Relaxed structures: Fm-3m Rh(100) on P4/nmm BaZrN2(001)

5 cells of Rh(100) on 2 of BaZrN2(001), with [031] along [110]; the film is strained by −1.9% and −1.9% in the plane and +1.7% along its normal. The learned potential PET-MAD placed the film on the substrate, for up to three pairs of terminations. DFT then relaxed up to 6 Å on each side of the interface, with the rest of the substrate held and the rest of the film rigid, and the same atoms of each slab alone.

The interface (Ba12N24Rh35Zr12), relaxed in r2SCAN+rVV10:
83
Lattice="4.1627 4.1627 0 -4.1627 4.1627 0 0 0 50.4" pbc="T T F"
Ba 0.007 2.078 6.812
Ba 0.008 6.241 6.812
N -2.086 4.157 7.16
N 2.077 4.157 7.16
Zr -2.081 4.161 9.136
Zr 2.082 4.161 9.136
N 0.002 4.159 9.87
N -2.082 6.242 9.873
N 2.081 6.242 9.873
N 0.002 8.322 9.87
Zr 0 2.081 10.593
Zr 0 6.244 10.593
N 0 2.081 12.583
N 0 6.244 12.583
Ba -2.081 4.163 12.766
Ba 2.081 4.163 12.766
Ba 0 2.081 15.31
Ba 0 6.244 15.31
N -2.081 4.163 15.493
N 2.081 4.163 15.493
Zr -2.081 4.163 17.485
Zr 2.081 4.163 17.485
N 0 0 18.219
N -2.081 2.081 18.219
N 2.081 2.081 18.219
N 0 4.163 18.219
Zr 0 2.081 18.953
Zr 0 6.244 18.953
N 0 2.081 20.944
N 0 6.244 20.944
Ba -2.081 4.163 21.127
Ba 2.081 4.163 21.127
Ba 0 2.081 23.672
Ba 0 6.244 23.672
N -2.081 4.163 23.855
N 2.081 4.163 23.855
Zr -2.081 4.163 25.842
Zr 2.081 4.164 25.842
N 0.001 0.03 26.57
N -2.051 2.082 26.573
N 2.052 2.083 26.567
N 0 4.133 26.571
Zr 0.002 2.082 27.341
Zr -0.001 6.245 27.281
N -0.006 6.249 29.197
N 0.006 2.082 29.412
Ba -2.083 4.158 29.489
Ba 2.083 4.165 29.489
Rh 0.014 2.08 31.356
Rh -2.394 2.853 32.262
Rh 3.417 3.819 32.258
Rh 0.804 4.497 32.262
Rh -1.715 5.465 32.258
Rh 1.67 2.914 34.107
Rh -0.809 3.718 34.108
Rh -3.296 4.599 34.105
Rh 2.551 5.401 34.106
Rh 0.028 6.239 34.081
Rh 0.028 2.077 36.025
Rh -2.471 2.901 36.014
Rh 3.367 3.74 36.014
Rh 0.852 4.576 36.015
Rh -1.635 5.415 36.015
Rh 1.693 2.909 37.941
Rh -0.804 3.742 37.941
Rh -3.302 4.574 37.941
Rh 2.526 5.407 37.941
Rh 0.028 6.239 37.941
Rh 0.029 2.077 39.865
Rh -2.468 2.909 39.865
Rh 3.359 3.742 39.865
Rh 0.862 4.574 39.865
Rh -1.636 5.407 39.865
Rh 1.695 2.907 41.784
Rh -0.803 3.739 41.784
Rh -3.3 4.572 41.784
Rh 2.527 5.404 41.784
Rh 0.03 6.237 41.784
Rh 0.032 2.074 43.641
Rh -2.466 2.907 43.641
Rh 3.362 3.739 43.641
Rh 0.864 4.572 43.641
Rh -1.633 5.404 43.641

The strained slab of Fm-3m Rh(100) alone (Rh35), relaxed in r2SCAN+rVV10:
35
Lattice="4.1627 4.1627 0 -4.1627 4.1627 0 0 0 25.6" pbc="T T F"
Rh 0.029 2.078 7.1
Rh -2.468 2.91 7.099
Rh 3.36 3.743 7.099
Rh 0.862 4.575 7.099
Rh -1.636 5.407 7.099
Rh 1.692 2.91 8.958
Rh -0.805 3.742 8.958
Rh -3.302 4.574 8.958
Rh 2.525 5.407 8.957
Rh 0.027 6.24 8.957
Rh 0.027 2.079 10.878
Rh -2.471 2.911 10.878
Rh 3.356 3.744 10.878
Rh 0.859 4.577 10.877
Rh -1.639 5.409 10.877
Rh 1.691 2.913 12.801
Rh -0.806 3.745 12.801
Rh -3.304 4.578 12.801
Rh 2.524 5.41 12.801
Rh 0.026 6.243 12.801
Rh 0.027 2.08 14.726
Rh -2.47 2.913 14.726
Rh 3.357 3.745 14.726
Rh 0.86 4.578 14.726
Rh -1.638 5.41 14.726
Rh 1.693 2.91 16.644
Rh -0.805 3.743 16.644
Rh -3.303 4.575 16.644
Rh 2.525 5.408 16.644
Rh 0.027 6.24 16.644
Rh 0.03 2.078 18.501
Rh -2.468 2.91 18.501
Rh 3.36 3.743 18.501
Rh 0.862 4.575 18.501
Rh -1.635 5.408 18.501
